Relaxed structures from a DFT study of Al on Ga's site at the threading edge (a-type) dislocation in GaN (P63mc)

They can include metastable forms and reference structures, such as a clean host or a free molecule. Learned potentials proposed many of the starting structures, and made any amorphous part.

The defect in the dipole's cell (AlGa339N340), relaxed in r2SCAN:
680
Lattice="27.1054 0 -0.0001 1.511 27.6512 -0.0001 0 0 10.3674" pbc="T T T"
Ga 19.52 1.547 -0.001
Ga 16.19 1.608 -0.001
Ga 22.859 1.599 0
Ga 12.82 1.769 0
Ga 26.248 1.756 0.001
Ga 2.557 1.941 0.001
Ga 9.426 1.952 0
Ga 4.122 4.74 0.001
Ga 7.867 4.757 0.002
Ga 17.972 9.804 0.001
Ga 21.073 9.769 0.001
Ga 24.164 9.848 0.002
Ga 14.91 9.942 0.001
Ga 27.193 10.045 0.001
Ga 11.895 10.131 0.001
Ga 19.517 12.539 0
Ga 22.579 12.562 0.001
Ga 16.495 12.691 0
Ga 25.588 12.764 0
Ga 13.5 12.897 0
Ga 1.442 13.06 0
Ga 10.526 13.125 0.001
Ga 4.451 13.268 0
Ga 7.514 13.288 0
Ga 15.077 15.667 0
Ga 26.979 15.771 0.001
Ga 12.079 15.865 0.003
Ga 2.895 15.976 0.003
Ga 9.046 16.016 0.003
Ga 5.968 16.057 0.003
Ga 16.73 18.42 0.002
Ga 25.329 18.483 0.007
Ga 13.696 18.607 0.004
Ga 1.273 18.687 0.005
Ga 10.62 18.749 0.005
Ga 4.379 18.798 0.004
Ga 7.506 18.818 0.004
Ga 2.666 21.496 0.001
Ga 9.113 21.547 0.002
Ga 12.327 21.454 0.001
Ga 5.896 21.564 0.002
Ga 21.032 23.692 0.004
Ga 17.523 23.889 0.004
Ga 24.551 23.913 0.005
Ga 14.135 24.083 0.001
Ga 27.958 24.109 0.002
Ga 10.803 24.235 0.001
Ga 4.203 24.252 0.001
Ga 7.506 24.292 0.001
Ga 19.345 26.485 0
Ga 22.719 26.488 0
Ga 15.939 26.66 0.003
Ga 26.143 26.667 0.003
Ga 12.55 26.845 0.002
Ga 2.447 26.85 0.002
Ga 5.837 27.002 0
Ga 9.174 27 0
N 17.976 9.811 1.946
N 21.076 9.774 1.945
N 24.169 9.856 1.945
N 14.906 9.953 1.947
N 11.878 10.146 1.946
N 27.209 10.054 1.943
N 3.033 10.379 1.925
N 8.943 10.42 1.925
N 5.987 10.653 1.901
N 19.524 12.552 1.935
N 22.571 12.576 1.935
N 16.503 12.702 1.94
N 25.578 12.776 1.939
N 13.509 12.917 1.945
N 1.433 13.071 1.938
N 10.533 13.138 1.939
N 4.436 13.296 1.931
N 7.526 13.316 1.931
N 21.033 15.279 1.919
N 18.05 15.424 1.923
N 24.013 15.471 1.925
N 15.085 15.688 1.944
N 26.968 15.788 1.942
N 12.087 15.883 1.944
N 2.883 15.994 1.941
N 9.057 16.034 1.942
N 5.968 16.071 1.941
N 19.601 18.107 1.877
N 22.445 18.111 1.877
N 16.705 18.443 1.944
N 25.346 18.503 1.947
N 13.685 18.626 1.946
N 1.282 18.701 1.946
N 4.383 18.806 1.947
N 7.509 18.825 1.948
N 10.62 18.761 1.948
N 18.694 21.106 1.91
N 23.387 21.159 1.911
N 15.475 21.316 1.934
N 26.598 21.361 1.935
N 19.52 1.523 1.965
N 16.194 1.582 1.966
N 22.856 1.569 1.966
N 12.819 1.745 1.965
N 26.251 1.728 1.965
N 2.562 1.917 1.967
N 9.421 1.931 1.968
N 5.995 2.095 1.974
N 17.882 4.273 1.96
N 21.163 4.259 1.96
N 24.47 4.333 1.961
N 14.588 4.368 1.962
N 0.729 4.497 1.964
N 11.243 4.536 1.965
N 4.168 4.713 1.972
N 7.818 4.731 1.973
N 19.523 7.005 1.954
N 22.732 7.027 1.954
N 16.323 7.07 1.955
N 25.953 7.143 1.955
N 13.121 7.211 1.956
N 2.091 7.363 1.953
N 9.893 7.415 1.954
N 5.211 7.8 1.952
N 6.78 7.81 1.953
N 2.692 21.494 1.951
N 9.108 21.545 1.953
N 12.301 21.457 1.951
N 5.903 21.559 1.953
N 21.032 23.619 1.987
N 17.512 23.861 1.971
N 24.564 23.886 1.971
N 14.123 24.07 1.962
N 27.971 24.092 1.962
N 4.206 24.234 1.961
N 10.8 24.221 1.961
N 7.507 24.279 1.961
N 19.35 26.448 1.972
N 22.714 26.449 1.972
N 15.94 26.63 1.967
N 26.144 26.635 1.967
N 2.449 26.823 1.964
N 12.549 26.822 1.964
N 5.834 26.978 1.967
N 9.178 26.978 1.967
Ga 17.85 0.663 2.592
Ga 21.192 0.663 2.593
Ga 14.472 0.822 2.593
Ga 24.586 0.823 2.593
Ga 0.891 1.008 2.595
Ga 11.082 1.01 2.594
Ga 4.31 1.18 2.592
Ga 7.679 1.181 2.592
Ga 16.218 3.432 2.592
Ga 19.52 3.373 2.592
Ga 22.829 3.418 2.592
Ga 12.882 3.587 2.592
Ga 26.185 3.566 2.593
Ga 2.483 3.757 2.597
Ga 9.499 3.774 2.597
Ga 5.995 3.974 2.598
Ga 17.908 6.117 2.593
Ga 21.134 6.102 2.592
Ga 14.686 6.213 2.592
Ga 24.372 6.174 2.592
Ga 0.528 6.333 2.591
Ga 11.449 6.378 2.591
Ga 3.818 6.536 2.592
Ga 8.175 6.557 2.594
Ga 19.518 8.843 2.594
Ga 16.4 8.912 2.595
Ga 22.649 8.864 2.595
Ga 25.756 8.979 2.596
Ga 13.323 9.056 2.596
Ga 1.7 9.188 2.597
Ga 10.291 9.248 2.597
Ga 4.61 9.557 2.59
Ga 7.377 9.573 2.59
Ga 17.976 11.642 2.594
Ga 21.056 11.601 2.593
Ga 24.131 11.686 2.594
Ga 14.943 11.796 2.594
Ga 27.151 11.896 2.593
Ga 11.945 11.998 2.593
Ga 3.005 12.2 2.593
Ga 8.972 12.242 2.593
Ga 5.987 12.409 2.592
Ga 19.506 14.363 2.592
Ga 22.574 14.387 2.593
Ga 16.496 14.534 2.592
Ga 25.581 14.605 2.592
Ga 13.523 14.766 2.593
Ga 1.435 14.902 2.593
Ga 10.528 14.97 2.593
Ga 4.445 15.1 2.595
Ga 7.506 15.121 2.595
Ga 21.026 17.055 2.59
Ga 18.051 17.224 2.595
Ga 24.014 17.27 2.599
Ga 15.126 17.533 2.597
Ga 26.936 17.624 2.599
Ga 12.112 17.72 2.594
Ga 2.861 17.816 2.596
Ga 5.952 17.892 2.594
Ga 9.05 17.857 2.594
Ga 16.921 20.278 2.606
Ga 25.137 20.333 2.601
Ga 1.14 20.527 2.589
Ga 13.835 20.46 2.588
Ga 4.317 20.633 2.591
Ga 10.68 20.592 2.59
Ga 7.503 20.654 2.591
Ga 19.16 22.893 2.609
Ga 22.909 22.932 2.611
Ga 15.744 23.131 2.592
Ga 26.338 23.172 2.594
Ga 2.575 23.321 2.591
Ga 12.421 23.287 2.59
Ga 5.869 23.392 2.591
Ga 9.14 23.379 2.591
Ga 21.03 25.53 2.594
Ga 17.598 25.705 2.591
Ga 24.476 25.725 2.592
Ga 14.198 25.903 2.592
Ga 27.894 25.922 2.593
Ga 4.173 26.073 2.592
Ga 7.506 26.121 2.591
Ga 10.832 26.061 2.591
Al 19.584 19.732 2.677
Ga 22.43 19.78 2.725
N 19.634 19.767 4.409
N 17.912 6.121 4.546
N 21.127 6.108 4.546
N 14.71 6.213 4.545
N 24.347 6.179 4.544
N 0.447 6.325 4.541
N 11.533 6.365 4.542
N 3.562 6.494 4.521
N 8.437 6.514 4.522
N 19.515 8.837 4.539
N 16.402 8.901 4.539
N 22.642 8.858 4.538
N 13.338 9.037 4.537
N 25.741 8.967 4.536
N 1.663 9.166 4.532
N 10.332 9.223 4.534
N 4.539 9.541 4.502
N 7.452 9.557 4.503
N 17.967 11.625 4.533
N 21.055 11.589 4.532
N 24.139 11.67 4.532
N 14.931 11.772 4.535
N 27.162 11.874 4.533
N 11.939 11.975 4.536
N 3.004 12.193 4.524
N 8.977 12.234 4.525
N 5.989 12.372 4.513
N 19.497 14.344 4.522
N 22.587 14.368 4.523
N 16.474 14.503 4.528
N 25.606 14.577 4.528
N 13.508 14.742 4.537
N 1.449 14.887 4.532
N 10.518 14.956 4.534
N 4.455 15.081 4.529
N 7.499 15.102 4.529
N 21.035 17.033 4.497
N 18.029 17.189 4.516
N 24.037 17.241 4.518
N 15.115 17.511 4.537
N 26.947 17.608 4.537
N 12.101 17.705 4.54
N 2.871 17.804 4.537
N 9.042 17.846 4.538
N 5.952 17.883 4.538
N 22.408 19.812 4.506
N 16.891 20.282 4.546
N 25.169 20.343 4.542
N 1.161 20.529 4.543
N 13.813 20.457 4.544
N 4.324 20.636 4.545
N 10.669 20.591 4.545
N 7.501 20.656 4.545
N 17.847 0.686 4.56
N 21.194 0.688 4.56
N 14.469 0.853 4.556
N 24.588 0.859 4.556
N 0.891 1.042 4.558
N 11.081 1.038 4.558
N 4.315 1.216 4.563
N 7.674 1.214 4.563
N 16.218 3.449 4.553
N 19.519 3.389 4.553
N 22.827 3.438 4.553
N 12.889 3.604 4.554
N 26.177 3.588 4.553
N 2.471 3.774 4.561
N 9.512 3.787 4.561
N 5.996 4.035 4.574
N 19.16 22.929 4.572
N 22.913 22.962 4.573
N 15.741 23.153 4.56
N 26.341 23.198 4.56
N 2.577 23.344 4.555
N 12.417 23.305 4.555
N 5.868 23.409 4.552
N 9.137 23.394 4.552
N 21.032 25.551 4.57
N 17.593 25.743 4.558
N 24.481 25.767 4.558
N 14.194 25.936 4.556
N 27.897 25.96 4.556
N 4.177 26.104 4.557
N 7.505 26.144 4.556
N 10.826 26.089 4.557
Ga 4.885 7.718 5.087
Ga 7.11 7.733 5.088
Ga 19.52 1.545 5.183
Ga 16.19 1.606 5.183
Ga 22.858 1.598 5.183
Ga 12.819 1.771 5.184
Ga 26.25 1.759 5.184
Ga 2.558 1.944 5.184
Ga 9.425 1.954 5.184
Ga 5.996 2.131 5.181
Ga 17.882 4.287 5.182
Ga 21.161 4.275 5.182
Ga 14.593 4.382 5.18
Ga 24.463 4.351 5.181
Ga 0.71 4.512 5.179
Ga 11.263 4.547 5.178
Ga 4.122 4.741 5.185
Ga 7.866 4.758 5.185
Ga 19.521 7.009 5.182
Ga 22.718 7.032 5.182
Ga 16.334 7.071 5.181
Ga 25.909 7.144 5.18
Ga 13.167 7.207 5.179
Ga 1.946 7.353 5.18
Ga 10.043 7.403 5.18
Ga 17.973 9.802 5.185
Ga 21.073 9.768 5.185
Ga 24.164 9.847 5.186
Ga 14.908 9.938 5.185
Ga 27.195 10.041 5.185
Ga 11.895 10.13 5.184
Ga 3.012 10.377 5.18
Ga 8.968 10.417 5.18
Ga 5.989 10.577 5.168
Ga 19.518 12.539 5.185
Ga 22.578 12.562 5.186
Ga 16.488 12.68 5.185
Ga 25.593 12.754 5.185
Ga 13.499 12.895 5.183
Ga 1.444 13.057 5.183
Ga 10.525 13.124 5.184
Ga 4.451 13.267 5.183
Ga 7.514 13.287 5.184
Ga 21.035 15.264 5.179
Ga 18.031 15.397 5.187
Ga 24.036 15.444 5.188
Ga 15.071 15.662 5.182
Ga 26.984 15.768 5.183
Ga 12.075 15.863 5.186
Ga 2.898 15.974 5.186
Ga 9.044 16.015 5.187
Ga 5.969 16.056 5.186
Ga 19.596 18.087 5.177
Ga 22.456 18.095 5.195
Ga 16.704 18.425 5.17
Ga 25.35 18.491 5.173
Ga 13.677 18.61 5.187
Ga 1.29 18.689 5.188
Ga 10.612 18.75 5.188
Ga 4.386 18.799 5.187
Ga 7.505 18.818 5.187
Ga 18.632 21.103 5.166
Ga 23.451 21.158 5.188
Ga 15.441 21.319 5.199
Ga 26.631 21.368 5.198
Ga 2.705 21.503 5.187
Ga 12.286 21.461 5.187
Ga 5.905 21.566 5.186
Ga 9.103 21.55 5.187
Ga 21.032 23.658 5.196
Ga 17.502 23.902 5.188
Ga 24.575 23.933 5.19
Ga 14.118 24.099 5.186
Ga 27.976 24.127 5.187
Ga 10.796 24.241 5.185
Ga 4.21 24.258 5.185
Ga 7.506 24.297 5.185
Ga 19.344 26.478 5.183
Ga 22.72 26.482 5.183
Ga 15.934 26.665 5.186
Ga 26.149 26.675 5.186
Ga 2.452 26.857 5.186
Ga 12.545 26.851 5.186
Ga 5.838 27.006 5.184
Ga 9.173 27.004 5.184
N 19.521 1.525 7.148
N 16.193 1.583 7.149
N 22.856 1.571 7.149
N 12.817 1.748 7.149
N 26.252 1.73 7.149
N 17.882 4.274 7.144
N 21.163 4.26 7.144
N 24.471 4.333 7.145
N 14.587 4.369 7.145
N 0.73 4.498 7.147
N 11.243 4.537 7.148
N 19.523 7.005 7.138
N 22.732 7.027 7.138
N 16.323 7.071 7.138
N 25.953 7.143 7.138
N 13.121 7.211 7.14
N 2.092 7.362 7.136
N 9.893 7.415 7.138
N 5.211 7.8 7.136
N 6.78 7.81 7.136
N 17.976 9.812 7.13
N 21.076 9.775 7.129
N 24.169 9.856 7.129
N 14.905 9.952 7.132
N 11.878 10.145 7.13
N 27.21 10.053 7.128
N 3.034 10.378 7.108
N 8.942 10.42 7.109
N 5.987 10.653 7.085
N 19.524 12.555 7.12
N 22.572 12.578 7.12
N 16.5 12.7 7.126
N 25.582 12.772 7.124
N 13.508 12.916 7.129
N 1.434 13.069 7.122
N 10.532 13.137 7.123
N 4.437 13.296 7.114
N 7.526 13.316 7.115
N 21.035 15.286 7.099
N 18.042 15.422 7.12
N 24.025 15.467 7.12
N 15.08 15.685 7.127
N 26.974 15.785 7.125
N 12.084 15.881 7.128
N 2.887 15.993 7.125
N 9.056 16.033 7.126
N 5.97 16.071 7.125
N 19.571 18.1 7.092
N 22.488 18.116 7.105
N 16.684 18.442 7.117
N 25.37 18.502 7.118
N 13.674 18.626 7.13
N 1.293 18.701 7.129
N 4.387 18.806 7.131
N 7.509 18.825 7.132
N 10.617 18.761 7.132
N 18.55 21.151 7.113
N 23.51 21.181 7.129
N 26.618 21.356 7.15
N 2.7 21.494 7.14
N 9.106 21.546 7.139
N 12.293 21.457 7.14
N 5.905 21.56 7.139
N 14.12 24.074 7.147
N 27.973 24.095 7.147
N 4.207 24.235 7.146
N 10.799 24.222 7.146
N 7.507 24.279 7.146
N 2.45 26.824 7.149
N 12.548 26.823 7.149
N 2.562 1.918 7.152
N 9.42 1.932 7.152
N 5.995 2.096 7.158
N 4.168 4.713 7.156
N 7.818 4.731 7.157
N 15.453 21.312 7.151
N 21.032 23.625 7.168
N 17.497 23.886 7.153
N 24.576 23.906 7.154
N 19.349 26.452 7.155
N 22.716 26.453 7.155
N 15.935 26.638 7.151
N 26.147 26.641 7.151
N 5.834 26.979 7.151
N 9.178 26.978 7.151
Ga 19.91 19.94 7.618
Ga 22.149 19.961 7.614
Ga 21.033 17.084 7.747
Ga 17.85 0.666 7.775
Ga 21.192 0.665 7.775
Ga 14.47 0.827 7.777
Ga 24.587 0.827 7.778
Ga 0.891 1.009 7.779
Ga 11.082 1.011 7.778
Ga 4.31 1.181 7.776
Ga 7.679 1.181 7.776
Ga 16.218 3.433 7.776
Ga 19.52 3.374 7.776
Ga 22.829 3.419 7.776
Ga 12.881 3.589 7.776
Ga 26.185 3.567 7.777
Ga 2.484 3.757 7.781
Ga 9.498 3.774 7.781
Ga 5.995 3.974 7.782
Ga 17.908 6.118 7.776
Ga 21.134 6.103 7.776
Ga 14.686 6.214 7.776
Ga 24.372 6.174 7.776
Ga 0.528 6.334 7.775
Ga 11.449 6.378 7.775
Ga 3.818 6.536 7.777
Ga 8.175 6.557 7.778
Ga 19.518 8.844 7.778
Ga 16.4 8.912 7.779
Ga 22.649 8.865 7.778
Ga 25.756 8.979 7.78
Ga 13.322 9.055 7.78
Ga 1.7 9.187 7.781
Ga 10.291 9.247 7.781
Ga 4.61 9.556 7.774
Ga 7.377 9.573 7.774
Ga 17.977 11.644 7.777
Ga 21.056 11.604 7.776
Ga 24.131 11.687 7.777
Ga 14.942 11.795 7.778
Ga 27.153 11.895 7.777
Ga 11.945 11.997 7.777
Ga 3.007 12.199 7.776
Ga 8.972 12.241 7.777
Ga 5.987 12.408 7.776
Ga 19.51 14.373 7.771
Ga 22.574 14.395 7.771
Ga 16.492 14.534 7.775
Ga 25.586 14.604 7.776
Ga 13.521 14.765 7.775
Ga 1.439 14.9 7.776
Ga 10.527 14.969 7.777
Ga 4.447 15.099 7.779
Ga 7.506 15.12 7.779
Ga 18.047 17.248 7.759
Ga 24.023 17.29 7.766
Ga 15.123 17.534 7.771
Ga 26.942 17.623 7.773
Ga 12.108 17.719 7.777
Ga 2.866 17.815 7.779
Ga 5.954 17.891 7.778
Ga 9.049 17.856 7.778
Ga 16.952 20.264 7.77
Ga 25.116 20.317 7.779
Ga 1.145 20.524 7.78
Ga 13.83 20.456 7.779
Ga 4.32 20.633 7.778
Ga 10.678 20.591 7.777
Ga 7.503 20.653 7.777
Ga 19.143 22.903 7.765
Ga 22.923 22.93 7.771
Ga 15.744 23.129 7.772
Ga 26.336 23.169 7.773
Ga 2.575 23.322 7.775
Ga 12.421 23.287 7.774
Ga 5.869 23.392 7.775
Ga 9.14 23.379 7.775
Ga 21.031 25.532 7.77
Ga 17.594 25.717 7.777
Ga 24.479 25.734 7.778
Ga 14.198 25.905 7.777
Ga 27.894 25.923 7.778
Ga 4.173 26.073 7.776
Ga 7.506 26.121 7.776
Ga 10.832 26.062 7.776
N 17.846 0.69 9.743
N 21.196 0.692 9.743
N 14.471 0.849 9.741
N 24.586 0.853 9.741
N 0.889 1.036 9.742
N 11.084 1.034 9.742
N 4.314 1.213 9.747
N 7.675 1.212 9.747
N 16.218 3.449 9.737
N 19.519 3.39 9.737
N 22.828 3.439 9.737
N 12.889 3.603 9.738
N 26.177 3.587 9.737
N 2.47 3.772 9.745
N 9.512 3.785 9.745
N 17.912 6.122 9.73
N 21.127 6.109 9.729
N 14.71 6.214 9.729
N 24.348 6.18 9.728
N 0.447 6.325 9.725
N 11.534 6.365 9.726
N 3.561 6.494 9.706
N 8.437 6.514 9.706
N 19.515 8.838 9.722
N 16.402 8.902 9.722
N 22.643 8.859 9.722
N 13.34 9.04 9.722
N 25.741 8.968 9.72
N 1.662 9.168 9.716
N 10.332 9.224 9.717
N 4.538 9.541 9.686
N 7.453 9.558 9.687
N 17.966 11.627 9.716
N 21.055 11.591 9.716
N 24.14 11.671 9.716
N 14.936 11.78 9.72
N 27.158 11.881 9.718
N 11.941 11.977 9.72
N 3.002 12.194 9.708
N 8.978 12.235 9.709
N 5.988 12.373 9.697
N 19.499 14.344 9.703
N 22.587 14.367 9.704
N 16.489 14.524 9.714
N 25.591 14.597 9.715
N 13.515 14.747 9.721
N 1.444 14.891 9.716
N 10.521 14.958 9.718
N 4.452 15.084 9.713
N 7.499 15.104 9.714
N 21.038 17.005 9.667
N 18.077 17.245 9.695
N 23.995 17.29 9.701
N 15.144 17.52 9.721
N 26.923 17.615 9.72
N 12.115 17.708 9.724
N 2.859 17.807 9.722
N 9.047 17.848 9.723
N 5.949 17.886 9.722
N 20.248 19.859 9.695
N 21.815 19.873 9.694
N 17.121 20.254 9.732
N 24.947 20.309 9.738
N 13.889 20.452 9.736
N 28.193 20.524 9.736
N 4.301 20.636 9.732
N 10.694 20.591 9.732
N 7.502 20.656 9.731
N 19.204 22.935 9.741
N 22.864 22.959 9.744
N 15.773 23.137 9.74
N 26.308 23.181 9.74
N 2.563 23.337 9.738
N 12.431 23.299 9.738
N 5.865 23.406 9.736
N 9.141 23.391 9.736
N 17.601 25.735 9.746
N 24.471 25.755 9.746
N 14.202 25.924 9.742
N 27.889 25.947 9.742
N 4.174 26.099 9.742
N 7.505 26.141 9.74
N 10.83 26.084 9.742
N 5.996 4.033 9.758
N 21.032 25.571 9.75
Ga 4.884 7.718 10.27
Ga 7.11 7.733 10.271
Ga 19.649 18.098 10.321
Ga 22.411 18.121 10.321
Ga 18.858 21.104 10.344
Ga 23.2 21.128 10.346
Ga 5.996 2.129 10.365
Ga 17.882 4.288 10.365
Ga 21.161 4.276 10.366
Ga 14.593 4.383 10.364
Ga 24.464 4.352 10.364
Ga 0.71 4.511 10.362
Ga 11.264 4.546 10.362
Ga 19.521 7.009 10.366
Ga 22.718 7.032 10.365
Ga 16.334 7.072 10.365
Ga 25.909 7.145 10.364
Ga 13.167 7.209 10.363
Ga 1.945 7.354 10.364
Ga 10.043 7.403 10.364
Ga 3.011 10.378 10.364
Ga 8.968 10.417 10.364
Ga 5.989 10.577 10.352
Ga 21.036 15.252 10.363
Ga 18.051 15.42 10.358
Ga 24.017 15.465 10.36
Ga 15.561 21.294 10.353
Ga 26.515 21.344 10.357
